Relaxed structures from a DFT study of Cu at the (10-13)[1-210] symmetric tilt grain boundary in hcp Ru

They can include metastable forms and reference structures, such as a clean host or a free molecule. Learned potentials proposed many of the starting structures, and made any amorphous part.

A periodic cell (CuRu131), relaxed in r2SCAN with the first 18 atoms held:
132
Lattice="8.1123 0 0 4.0562 8.2173 0 0 0 26.9493" pbc="T T T"
Ru 2.028 3.546 0
Ru 4.732 3.546 0
Ru 7.436 3.546 0
Ru 4.732 7.315 0
Ru 7.436 7.315 0
Ru 10.14 7.315 0
Ru 2.028 1.068 1.256
Ru 4.732 1.068 1.256
Ru 7.436 1.068 1.256
Ru 3.38 5.482 1.331
Ru 6.084 5.482 1.331
Ru 8.788 5.482 1.331
Ru 3.38 5.482 25.618
Ru 6.084 5.482 25.618
Ru 8.788 5.482 25.618
Ru 2.028 1.068 25.694
Ru 4.732 1.068 25.694
Ru 7.436 1.068 25.694
Ru 3.378 3.083 2.323
Ru 6.081 3.08 2.325
Ru 8.787 3.08 2.325
Ru 4.732 7.54 2.62
Ru 7.436 7.539 2.62
Ru 10.141 7.54 2.62
Ru 4.73 5.101 3.572
Ru 7.435 5.099 3.576
Ru 10.141 5.101 3.572
Ru 2.029 1.347 3.841
Ru 4.732 1.347 3.841
Ru 7.437 1.343 3.844
Ru 6.083 7.105 4.821
Ru 8.787 7.106 4.821
Ru 11.491 7.105 4.823
Ru 3.38 3.332 5.013
Ru 6.084 3.342 5
Ru 8.789 3.342 4.999
Ru 0.675 0.892 6.043
Ru 3.379 0.893 6.04
Ru 6.083 0.892 6.043
Ru 4.734 5.334 6.229
Ru 7.437 5.33 6.233
Ru 10.139 5.334 6.229
Ru 7.437 2.893 7.247
Ru 2.027 2.901 7.252
Ru 4.733 2.9 7.252
Ru 6.088 7.33 7.442
Ru 8.788 7.331 7.442
Ru 11.493 7.327 7.453
Ru 3.38 4.886 8.481
Ru 6.086 4.89 8.476
Ru 8.786 4.89 8.476
Ru 0.679 1.123 8.659
Ru 3.381 1.12 8.667
Ru 6.085 1.121 8.658
Ru 4.74 6.886 9.64
Ru 10.132 6.885 9.64
Ru 7.436 6.907 9.657
Ru 2.018 3.139 9.903
Ru 4.745 3.14 9.903
Ru 7.437 3.125 9.908
Ru 2.03 0.693 10.848
Ru 4.732 0.693 10.848
Ru 7.436 0.69 10.856
Ru 6.078 5.132 11.144
Ru 8.799 5.133 11.145
Ru 3.382 5.133 11.152
Ru 3.38 2.719 12.149
Ru 6.086 2.737 12.147
Ru 8.786 2.737 12.147
Ru 4.702 7.145 12.221
Cu 7.438 7.111 12.224
Ru 10.175 7.143 12.222
Ru 2.025 0.896 13.478
Ru 4.736 0.896 13.477
Ru 7.438 0.903 13.473
Ru 4.729 4.675 13.471
Ru 7.434 4.67 13.499
Ru 10.139 4.675 13.472
Ru 4.731 7.144 14.727
Ru 7.437 7.145 14.728
Ru 10.142 7.144 14.727
Ru 3.38 2.722 14.8
Ru 6.077 2.723 14.793
Ru 8.796 2.723 14.793
Ru 3.382 5.126 15.795
Ru 6.085 5.131 15.791
Ru 8.79 5.131 15.792
Ru 2.027 0.674 16.085
Ru 4.734 0.675 16.085
Ru 7.437 0.677 16.093
Ru 2.029 3.115 17.047
Ru 4.732 3.115 17.047
Ru 7.437 3.115 17.04
Ru 4.729 6.874 17.312
Ru 7.436 6.873 17.288
Ru 10.144 6.874 17.312
Ru 0.679 1.112 18.289
Ru 3.381 1.116 18.288
Ru 6.083 1.112 18.288
Ru 3.379 4.878 18.475
Ru 6.086 4.877 18.469
Ru 8.785 4.877 18.469
Ru 6.087 7.321 19.499
Ru 8.787 7.321 19.499
Ru 11.494 7.322 19.504
Ru 2.028 2.887 19.7
Ru 4.732 2.887 19.7
Ru 7.436 2.888 19.701
Ru 4.733 5.327 20.719
Ru 7.436 5.326 20.717
Ru 10.139 5.327 20.719
Ru 0.675 0.89 20.915
Ru 3.379 0.889 20.912
Ru 6.083 0.89 20.915
Ru 3.381 3.336 21.948
Ru 6.085 3.335 21.946
Ru 8.789 3.335 21.946
Ru 6.084 7.099 22.126
Ru 8.787 7.099 22.126
Ru 11.491 7.1 22.128
Ru 2.028 1.339 23.107
Ru 4.732 1.339 23.107
Ru 7.436 1.339 23.108
Ru 4.732 5.095 23.372
Ru 7.436 5.096 23.373
Ru 10.139 5.095 23.372
Ru 4.732 7.537 24.33
Ru 7.436 7.537 24.329
Ru 10.14 7.537 24.33
Ru 3.378 3.079 24.624
Ru 6.082 3.08 24.626
Ru 8.787 3.079 24.625

A periodic cell (CuRu131), relaxed in r2SCAN with the first 18 atoms held:
132
Lattice="8.1123 0 0 4.0562 8.2173 0 0 0 26.9493" pbc="T T T"
Ru 2.028 3.546 0
Ru 4.732 3.546 0
Ru 7.436 3.546 0
Ru 4.732 7.315 0
Ru 7.436 7.315 0
Ru 10.14 7.315 0
Ru 2.028 1.068 1.256
Ru 4.732 1.068 1.256
Ru 7.436 1.068 1.256
Ru 3.38 5.482 1.331
Ru 6.084 5.482 1.331
Ru 8.788 5.482 1.331
Ru 3.38 5.482 25.618
Ru 6.084 5.482 25.618
Ru 8.788 5.482 25.618
Ru 2.028 1.068 25.694
Ru 4.732 1.068 25.694
Ru 7.436 1.068 25.694
Ru 3.378 3.08 2.325
Ru 6.082 3.079 2.326
Ru 8.786 3.08 2.325
Ru 4.732 7.538 2.62
Ru 7.436 7.538 2.62
Ru 10.14 7.535 2.622
Ru 4.731 5.097 3.577
Ru 7.436 5.098 3.578
Ru 10.14 5.098 3.575
Ru 2.029 1.341 3.842
Ru 4.733 1.342 3.844
Ru 7.436 1.342 3.844
Ru 6.083 7.102 4.823
Ru 8.787 7.104 4.82
Ru 11.491 7.104 4.821
Ru 3.381 3.339 5.004
Ru 6.085 3.338 5.004
Ru 8.789 3.339 5.003
Ru 0.675 0.893 6.038
Ru 3.38 0.893 6.038
Ru 6.083 0.892 6.04
Ru 4.732 5.33 6.23
Ru 7.437 5.33 6.23
Ru 10.141 5.324 6.24
Ru 2.028 2.892 7.25
Ru 4.733 2.888 7.258
Ru 7.436 2.888 7.257
Ru 6.085 7.327 7.447
Ru 8.788 7.328 7.447
Ru 11.495 7.328 7.446
Ru 3.379 4.885 8.481
Ru 6.084 4.883 8.479
Ru 8.788 4.886 8.48
Ru 0.68 1.118 8.663
Ru 3.379 1.118 8.663
Ru 6.086 1.115 8.668
Ru 4.735 6.884 9.64
Ru 7.434 6.884 9.64
Ru 10.141 6.88 9.644
Ru 2.029 3.113 9.908
Ru 4.732 3.128 9.901
Ru 7.438 3.128 9.901
Ru 2.029 0.691 10.877
Ru 4.728 0.685 10.862
Ru 7.441 0.685 10.862
Ru 3.394 5.147 11.161
Ru 6.086 5.147 11.161
Ru 8.778 5.147 11.16
Ru 3.367 2.741 12.135
Ru 6.084 2.749 12.141
Ru 8.801 2.741 12.135
Ru 4.719 7.139 12.246
Ru 7.453 7.139 12.246
Ru 10.142 7.152 12.218
Cu 2.03 0.876 13.475
Ru 4.792 0.911 13.475
Ru 7.379 0.912 13.475
Ru 4.726 4.66 13.475
Ru 7.438 4.66 13.475
Ru 10.138 4.66 13.476
Ru 4.718 7.141 14.704
Ru 7.452 7.14 14.704
Ru 10.141 7.153 14.732
Ru 3.368 2.74 14.816
Ru 6.084 2.747 14.809
Ru 8.801 2.74 14.816
Ru 3.394 5.146 15.788
Ru 6.086 5.146 15.788
Ru 8.777 5.146 15.788
Ru 2.028 0.691 16.073
Ru 4.728 0.685 16.088
Ru 7.441 0.685 16.088
Ru 2.028 3.113 17.041
Ru 4.731 3.128 17.049
Ru 7.438 3.128 17.048
Ru 4.734 6.882 17.309
Ru 7.434 6.883 17.309
Ru 10.14 6.878 17.306
Ru 0.678 1.118 18.287
Ru 3.378 1.119 18.287
Ru 6.085 1.115 18.282
Ru 3.379 4.885 18.47
Ru 6.084 4.883 18.471
Ru 8.788 4.885 18.469
Ru 6.085 7.327 19.502
Ru 8.788 7.329 19.503
Ru 11.495 7.329 19.503
Ru 2.028 2.892 19.7
Ru 4.733 2.887 19.693
Ru 7.436 2.887 19.693
Ru 4.731 5.33 20.719
Ru 7.437 5.33 20.719
Ru 10.14 5.324 20.71
Ru 0.675 0.893 20.912
Ru 3.379 0.893 20.912
Ru 6.083 0.892 20.91
Ru 3.38 3.34 21.945
Ru 6.085 3.338 21.945
Ru 8.789 3.34 21.946
Ru 6.084 7.102 22.127
Ru 8.788 7.104 22.13
Ru 11.492 7.104 22.129
Ru 2.028 1.342 23.108
Ru 4.732 1.343 23.106
Ru 7.436 1.343 23.107
Ru 4.731 5.098 23.372
Ru 7.436 5.098 23.372
Ru 10.14 5.098 23.376
Ru 4.732 7.538 24.329
Ru 7.436 7.538 24.329
Ru 10.14 7.536 24.327
Ru 3.378 3.08 24.625
Ru 6.082 3.079 24.624
Ru 8.786 3.08 24.625

A periodic cell (CuRu131), relaxed in r2SCAN with the first 18 atoms held:
132
Lattice="8.1123 0 0 4.0562 8.2173 0 0 0 26.9493" pbc="T T T"
Ru 2.028 3.546 0
Ru 4.732 3.546 0
Ru 7.436 3.546 0
Ru 4.732 7.315 0
Ru 7.436 7.315 0
Ru 10.14 7.315 0
Ru 2.028 1.068 1.256
Ru 4.732 1.068 1.256
Ru 7.436 1.068 1.256
Ru 3.38 5.482 1.331
Ru 6.084 5.482 1.331
Ru 8.788 5.482 1.331
Ru 3.38 5.482 25.618
Ru 6.084 5.482 25.618
Ru 8.788 5.482 25.618
Ru 2.028 1.068 25.694
Ru 4.732 1.068 25.694
Ru 7.436 1.068 25.694
Ru 3.379 3.079 2.326
Ru 6.082 3.08 2.325
Ru 8.786 3.079 2.325
Ru 4.731 7.539 2.617
Ru 7.437 7.539 2.617
Ru 10.14 7.533 2.622
Ru 4.732 5.095 3.581
Ru 7.435 5.095 3.581
Ru 10.14 5.098 3.574
Ru 2.028 1.339 3.841
Ru 4.732 1.343 3.839
Ru 7.437 1.343 3.839
Ru 6.083 7.099 4.818
Ru 8.788 7.105 4.823
Ru 11.49 7.105 4.823
Ru 3.38 3.336 5.001
Ru 6.085 3.334 5.007
Ru 8.79 3.335 5
Ru 0.676 0.891 6.031
Ru 3.378 0.891 6.031
Ru 6.083 0.891 6.037
Ru 4.735 5.329 6.23
Ru 7.434 5.329 6.23
Ru 10.14 5.324 6.237
Ru 2.028 2.908 7.235
Ru 4.731 2.89 7.247
Ru 7.437 2.89 7.247
Ru 6.085 7.325 7.445
Ru 8.778 7.338 7.45
Ru 11.505 7.337 7.45
Ru 3.374 4.889 8.453
Ru 6.083 4.88 8.474
Ru 8.793 4.891 8.453
Ru 0.677 1.113 8.653
Ru 3.382 1.113 8.653
Ru 6.086 1.115 8.659
Ru 4.732 6.876 9.634
Ru 7.435 6.875 9.634
Ru 10.14 6.875 9.637
Cu 2.029 3.124 9.891
Ru 4.753 3.116 9.9
Ru 7.417 3.117 9.899
Ru 2.028 0.69 10.885
Ru 4.731 0.679 10.854
Ru 7.439 0.679 10.854
Ru 6.086 5.137 11.146
Ru 3.384 5.149 11.153
Ru 8.789 5.147 11.154
Ru 6.083 2.742 12.149
Ru 3.365 2.724 12.158
Ru 8.803 2.724 12.158
Ru 4.727 7.13 12.213
Ru 7.444 7.131 12.212
Ru 10.142 7.148 12.221
Ru 2.028 0.923 13.476
Ru 4.735 0.908 13.473
Ru 7.435 0.907 13.474
Ru 4.727 4.675 13.481
Ru 7.435 4.675 13.48
Ru 10.137 4.674 13.474
Ru 4.724 7.144 14.726
Ru 7.445 7.144 14.725
Ru 10.141 7.152 14.731
Ru 3.384 2.735 14.807
Ru 6.084 2.737 14.802
Ru 8.783 2.735 14.806
Ru 3.383 5.136 15.795
Ru 6.085 5.139 15.795
Ru 8.787 5.136 15.794
Ru 2.028 0.67 16.089
Ru 4.732 0.682 16.091
Ru 7.436 0.681 16.092
Ru 2.028 3.112 17.04
Ru 4.732 3.122 17.052
Ru 7.437 3.122 17.052
Ru 4.732 6.877 17.312
Ru 7.436 6.876 17.312
Ru 10.14 6.875 17.314
Ru 0.677 1.117 18.292
Ru 3.38 1.117 18.292
Ru 6.084 1.117 18.293
Ru 3.378 4.881 18.476
Ru 6.083 4.882 18.474
Ru 8.788 4.881 18.476
Ru 6.085 7.326 19.505
Ru 8.788 7.327 19.506
Ru 11.494 7.326 19.506
Ru 2.028 2.89 19.7
Ru 4.732 2.89 19.702
Ru 7.436 2.89 19.703
Ru 4.732 5.327 20.72
Ru 7.436 5.328 20.72
Ru 10.14 5.327 20.72
Ru 0.675 0.892 20.917
Ru 3.379 0.892 20.917
Ru 6.083 0.89 20.916
Ru 3.381 3.337 21.948
Ru 6.085 3.336 21.948
Ru 8.788 3.336 21.948
Ru 6.083 7.101 22.129
Ru 8.788 7.101 22.129
Ru 11.491 7.101 22.129
Ru 2.028 1.34 23.109
Ru 4.732 1.341 23.109
Ru 7.436 1.341 23.109
Ru 4.732 5.096 23.374
Ru 7.435 5.096 23.374
Ru 10.14 5.096 23.374
Ru 4.732 7.537 24.331
Ru 7.436 7.537 24.331
Ru 10.14 7.537 24.331
Ru 3.378 3.08 24.627
Ru 6.082 3.08 24.626
Ru 8.787 3.079 24.627

A periodic cell (CuRu131), relaxed in r2SCAN with the first 18 atoms held:
132
Lattice="8.1123 0 0 4.0562 8.2173 0 0 0 26.9493" pbc="T T T"
Ru 2.028 3.546 0
Ru 4.732 3.546 0
Ru 7.436 3.546 0
Ru 4.732 7.315 0
Ru 7.436 7.315 0
Ru 10.14 7.315 0
Ru 2.028 1.068 1.256
Ru 4.732 1.068 1.256
Ru 7.436 1.068 1.256
Ru 3.38 5.482 1.331
Ru 6.084 5.482 1.331
Ru 8.788 5.482 1.331
Ru 3.38 5.482 25.618
Ru 6.084 5.482 25.618
Ru 8.788 5.482 25.618
Ru 2.028 1.068 25.694
Ru 4.732 1.068 25.694
Ru 7.436 1.068 25.694
Ru 3.378 3.077 2.326
Ru 6.082 3.08 2.323
Ru 8.786 3.08 2.323
Ru 4.732 7.537 2.618
Ru 7.436 7.537 2.619
Ru 10.14 7.537 2.618
Ru 4.732 5.097 3.575
Ru 7.435 5.098 3.575
Ru 10.139 5.097 3.575
Ru 2.028 1.342 3.839
Ru 4.733 1.342 3.838
Ru 7.437 1.34 3.842
Ru 6.083 7.104 4.819
Ru 8.787 7.104 4.818
Ru 11.491 7.103 4.818
Ru 3.381 3.339 4.998
Ru 6.085 3.337 5
Ru 8.789 3.337 5
Ru 0.676 0.893 6.033
Ru 3.379 0.888 6.036
Ru 6.082 0.893 6.032
Ru 4.732 5.329 6.225
Ru 7.437 5.324 6.234
Ru 10.142 5.329 6.225
Ru 2.026 2.893 7.245
Ru 4.734 2.893 7.245
Ru 7.436 2.889 7.248
Ru 6.086 7.327 7.443
Ru 8.789 7.327 7.443
Ru 11.494 7.326 7.442
Ru 3.38 4.88 8.473
Ru 6.082 4.883 8.471
Ru 8.791 4.883 8.47
Ru 0.677 1.115 8.659
Ru 3.382 1.117 8.661
Ru 6.086 1.115 8.659
Ru 4.732 6.878 9.634
Ru 7.436 6.88 9.637
Ru 10.139 6.878 9.634
Ru 2.031 3.123 9.893
Ru 4.732 3.123 9.893
Ru 7.438 3.112 9.904
Ru 2.023 0.694 10.868
Ru 4.738 0.693 10.868
Ru 7.437 0.671 10.862
Ru 6.094 5.154 11.13
Ru 8.781 5.153 11.132
Ru 3.382 5.133 11.151
Ru 3.38 2.733 12.139
Ru 6.082 2.73 12.13
Ru 8.789 2.73 12.13
Ru 4.739 7.141 12.224
Ru 7.438 7.141 12.214
Ru 10.138 7.142 12.224
Ru 2.013 0.911 13.475
Ru 4.751 0.911 13.475
Ru 7.436 0.916 13.474
Ru 4.689 4.678 13.476
Cu 7.434 4.699 13.475
Ru 10.178 4.677 13.475
Ru 4.737 7.142 14.726
Ru 7.437 7.143 14.736
Ru 10.136 7.143 14.726
Ru 3.38 2.731 14.812
Ru 6.083 2.73 14.82
Ru 8.79 2.729 14.82
Ru 3.381 5.132 15.798
Ru 6.093 5.154 15.819
Ru 8.781 5.153 15.819
Ru 2.023 0.694 16.082
Ru 4.738 0.693 16.082
Ru 7.437 0.672 16.088
Ru 7.437 3.112 17.045
Ru 2.03 3.123 17.057
Ru 4.731 3.122 17.056
Ru 4.732 6.877 17.315
Ru 7.436 6.88 17.313
Ru 10.139 6.877 17.315
Ru 0.676 1.116 18.291
Ru 3.381 1.117 18.289
Ru 6.085 1.115 18.291
Ru 3.38 4.879 18.477
Ru 6.081 4.882 18.48
Ru 8.791 4.882 18.481
Ru 6.085 7.327 19.506
Ru 8.789 7.327 19.506
Ru 11.493 7.326 19.507
Ru 2.027 2.892 19.704
Ru 4.734 2.892 19.705
Ru 7.436 2.888 19.703
Ru 4.731 5.329 20.725
Ru 7.436 5.325 20.715
Ru 10.141 5.329 20.725
Ru 0.676 0.892 20.918
Ru 3.38 0.887 20.915
Ru 6.083 0.893 20.919
Ru 6.085 3.338 21.949
Ru 8.789 3.337 21.949
Ru 3.381 3.339 21.951
Ru 6.084 7.104 22.131
Ru 8.788 7.104 22.131
Ru 11.492 7.103 22.131
Ru 2.028 1.343 23.111
Ru 4.733 1.343 23.112
Ru 7.437 1.341 23.108
Ru 4.732 5.098 23.375
Ru 7.436 5.097 23.375
Ru 10.139 5.097 23.375
Ru 4.732 7.537 24.331
Ru 7.436 7.537 24.331
Ru 10.14 7.537 24.331
Ru 3.378 3.078 24.624
Ru 6.083 3.08 24.627
Ru 8.787 3.08 24.627

A periodic cell (CuRu131), relaxed in r2SCAN with the first 18 atoms held:
132
Lattice="8.1123 0 0 4.0562 8.2173 0 0 0 26.9493" pbc="T T T"
Ru 2.028 3.546 0
Ru 4.732 3.546 0
Ru 7.436 3.546 0
Ru 4.732 7.315 0
Ru 7.436 7.315 0
Ru 10.14 7.315 0
Ru 2.028 1.068 1.256
Ru 4.732 1.068 1.256
Ru 7.436 1.068 1.256
Ru 3.38 5.482 1.331
Ru 6.084 5.482 1.331
Ru 8.788 5.482 1.331
Ru 3.38 5.482 25.618
Ru 6.084 5.482 25.618
Ru 8.788 5.482 25.618
Ru 2.028 1.068 25.694
Ru 4.732 1.068 25.694
Ru 7.436 1.068 25.694
Ru 3.378 3.083 2.318
Ru 6.082 3.083 2.317
Ru 8.787 3.08 2.324
Ru 4.732 7.539 2.621
Ru 7.437 7.541 2.618
Ru 10.14 7.541 2.618
Ru 4.731 5.099 3.577
Ru 7.435 5.099 3.575
Ru 10.141 5.099 3.575
Ru 2.03 1.345 3.838
Ru 4.732 1.336 3.847
Ru 7.436 1.345 3.838
Ru 6.083 7.102 4.825
Ru 8.787 7.103 4.821
Ru 11.491 7.103 4.825
Ru 3.381 3.341 4.998
Ru 6.085 3.341 4.998
Ru 8.789 3.338 5.001
Ru 0.675 0.894 6.032
Ru 3.38 0.9 6.036
Ru 6.084 0.9 6.036
Ru 4.733 5.331 6.232
Ru 7.437 5.333 6.224
Ru 10.141 5.333 6.225
Ru 2.027 2.896 7.246
Ru 7.437 2.896 7.245
Ru 4.732 2.894 7.251
Ru 6.082 7.332 7.445
Ru 8.789 7.327 7.447
Ru 11.497 7.332 7.445
Ru 3.378 4.885 8.475
Ru 6.087 4.886 8.475
Ru 8.789 4.911 8.455
Ru 0.678 1.12 8.659
Ru 3.373 1.135 8.662
Ru 6.095 1.135 8.662
Ru 4.733 6.878 9.636
Ru 7.44 6.891 9.616
Ru 10.137 6.889 9.616
Ru 2.026 3.128 9.905
Ru 4.733 3.122 9.899
Ru 7.441 3.127 9.905
Ru 2.026 0.686 10.854
Ru 4.733 0.677 10.859
Ru 7.439 0.685 10.854
Ru 3.401 5.133 11.154
Ru 6.069 5.133 11.153
Cu 8.791 5.126 11.15
Ru 3.378 2.734 12.143
Ru 6.085 2.735 12.143
Ru 8.788 2.731 12.177
Ru 7.429 7.145 12.218
Ru 10.151 7.146 12.218
Ru 4.734 7.154 12.218
Ru 2.042 0.872 13.455
Ru 4.734 0.896 13.475
Ru 7.425 0.871 13.455
Ru 4.729 4.669 13.476
Ru 7.423 4.678 13.507
Ru 10.149 4.678 13.507
Ru 4.732 7.144 14.734
Ru 7.435 7.137 14.731
Ru 10.143 7.138 14.732
Ru 3.382 2.726 14.808
Ru 6.083 2.725 14.809
Ru 8.788 2.738 14.806
Ru 3.379 5.122 15.787
Ru 6.089 5.122 15.787
Ru 8.79 5.128 15.804
Ru 2.028 0.675 16.092
Ru 4.732 0.674 16.094
Ru 7.437 0.676 16.092
Ru 2.03 3.115 17.049
Ru 7.436 3.114 17.049
Ru 4.732 3.116 17.052
Ru 4.732 6.867 17.313
Ru 7.437 6.872 17.317
Ru 10.14 6.872 17.317
Ru 0.677 1.113 18.295
Ru 3.38 1.112 18.293
Ru 6.085 1.112 18.293
Ru 3.379 4.878 18.478
Ru 6.083 4.878 18.478
Ru 8.788 4.875 18.474
Ru 6.085 7.322 19.506
Ru 8.789 7.323 19.51
Ru 11.494 7.321 19.506
Ru 2.028 2.885 19.703
Ru 4.732 2.884 19.702
Ru 7.436 2.885 19.703
Ru 4.732 5.324 20.721
Ru 7.436 5.325 20.722
Ru 10.14 5.325 20.722
Ru 0.675 0.888 20.916
Ru 3.379 0.889 20.917
Ru 6.084 0.889 20.917
Ru 3.381 3.334 21.948
Ru 6.085 3.334 21.948
Ru 8.789 3.335 21.949
Ru 6.084 7.098 22.13
Ru 8.788 7.098 22.128
Ru 11.492 7.098 22.13
Ru 2.028 1.338 23.109
Ru 4.733 1.34 23.11
Ru 7.436 1.339 23.108
Ru 4.732 5.095 23.375
Ru 7.436 5.095 23.375
Ru 10.14 5.095 23.375
Ru 4.732 7.537 24.331
Ru 7.436 7.537 24.33
Ru 10.14 7.536 24.33
Ru 3.378 3.079 24.627
Ru 6.082 3.079 24.627
Ru 8.787 3.079 24.627

A periodic cell (CuRu131), relaxed in r2SCAN with the first 18 atoms held:
132
Lattice="8.1123 0 0 4.0562 8.2173 0 0 0 26.9493" pbc="T T T"
Ru 2.028 3.546 0
Ru 4.732 3.546 0
Ru 7.436 3.546 0
Ru 4.732 7.315 0
Ru 7.436 7.315 0
Ru 10.14 7.315 0
Ru 2.028 1.068 1.256
Ru 4.732 1.068 1.256
Ru 7.436 1.068 1.256
Ru 3.38 5.482 1.331
Ru 6.084 5.482 1.331
Ru 8.788 5.482 1.331
Ru 3.38 5.482 25.618
Ru 6.084 5.482 25.618
Ru 8.788 5.482 25.618
Ru 2.028 1.068 25.694
Ru 4.732 1.068 25.694
Ru 7.436 1.068 25.694
Ru 3.377 3.08 2.323
Ru 6.083 3.08 2.323
Ru 8.786 3.08 2.324
Ru 4.732 7.538 2.618
Ru 7.436 7.538 2.616
Ru 10.141 7.538 2.616
Ru 4.732 5.098 3.574
Ru 7.437 5.101 3.573
Ru 10.138 5.1 3.573
Ru 2.029 1.341 3.84
Ru 4.733 1.345 3.835
Ru 7.437 1.341 3.84
Ru 6.084 7.104 4.816
Ru 8.788 7.098 4.824
Ru 11.491 7.104 4.816
Ru 3.38 3.337 4.999
Ru 6.086 3.337 4.999
Ru 8.789 3.333 5.009
Ru 0.675 0.889 6.035
Ru 3.379 0.893 6.029
Ru 6.084 0.893 6.029
Ru 4.733 5.33 6.225
Ru 7.436 5.328 6.23
Ru 10.143 5.328 6.229
Ru 2.031 2.892 7.245
Ru 4.733 2.889 7.25
Ru 7.435 2.893 7.246
Ru 6.086 7.321 7.446
Ru 8.79 7.328 7.443
Ru 11.494 7.321 7.447
Ru 3.381 4.884 8.469
Ru 6.084 4.884 8.469
Ru 8.789 4.876 8.48
Ru 0.678 1.118 8.656
Ru 3.383 1.116 8.651
Ru 6.086 1.116 8.651
Ru 4.733 6.872 9.637
Ru 7.431 6.89 9.641
Ru 10.147 6.891 9.64
Ru 2.024 3.134 9.887
Ru 4.734 3.126 9.893
Ru 7.443 3.133 9.888
Ru 2.033 0.685 10.849
Ru 7.434 0.685 10.849
Ru 4.733 0.688 10.857
Ru 8.791 5.138 11.11
Ru 3.374 5.134 11.155
Ru 6.095 5.134 11.155
Ru 3.402 2.736 12.143
Ru 6.061 2.736 12.143
Cu 8.789 2.714 12.148
Ru 7.435 7.148 12.211
Ru 10.145 7.148 12.212
Ru 4.734 7.156 12.208
Ru 2.053 0.856 13.489
Ru 4.734 0.888 13.48
Ru 7.416 0.857 13.49
Ru 4.73 4.679 13.475
Ru 7.447 4.678 13.501
Ru 10.124 4.678 13.501
Ru 4.732 7.162 14.739
Ru 7.417 7.162 14.727
Ru 10.161 7.162 14.727
Ru 3.377 2.736 14.801
Ru 6.088 2.736 14.801
Ru 8.788 2.738 14.811
Ru 3.381 5.137 15.799
Ru 6.086 5.136 15.798
Ru 8.789 5.12 15.801
Ru 2.026 0.686 16.102
Ru 4.732 0.676 16.094
Ru 7.439 0.686 16.103
Ru 2.025 3.124 17.045
Ru 4.732 3.116 17.041
Ru 7.44 3.125 17.045
Ru 4.732 6.875 17.318
Ru 7.439 6.877 17.311
Ru 10.137 6.877 17.311
Ru 0.676 1.114 18.299
Ru 3.381 1.119 18.297
Ru 6.084 1.118 18.297
Ru 3.38 4.877 18.471
Ru 6.082 4.878 18.471
Ru 8.787 4.884 18.479
Ru 6.085 7.327 19.508
Ru 8.789 7.323 19.506
Ru 11.492 7.326 19.508
Ru 2.027 2.89 19.703
Ru 4.732 2.891 19.701
Ru 7.436 2.89 19.703
Ru 4.732 5.329 20.721
Ru 7.436 5.33 20.722
Ru 10.14 5.33 20.722
Ru 0.675 0.891 20.919
Ru 3.379 0.893 20.92
Ru 6.083 0.893 20.92
Ru 3.381 3.337 21.948
Ru 6.084 3.337 21.948
Ru 8.789 3.337 21.949
Ru 6.083 7.101 22.13
Ru 8.788 7.101 22.133
Ru 11.492 7.101 22.13
Ru 2.028 1.341 23.11
Ru 4.732 1.339 23.108
Ru 7.436 1.341 23.11
Ru 4.732 5.097 23.374
Ru 7.435 5.096 23.374
Ru 10.14 5.096 23.374
Ru 4.732 7.537 24.331
Ru 7.436 7.538 24.331
Ru 10.14 7.537 24.331
Ru 3.378 3.08 24.628
Ru 6.082 3.08 24.628
Ru 8.787 3.079 24.627
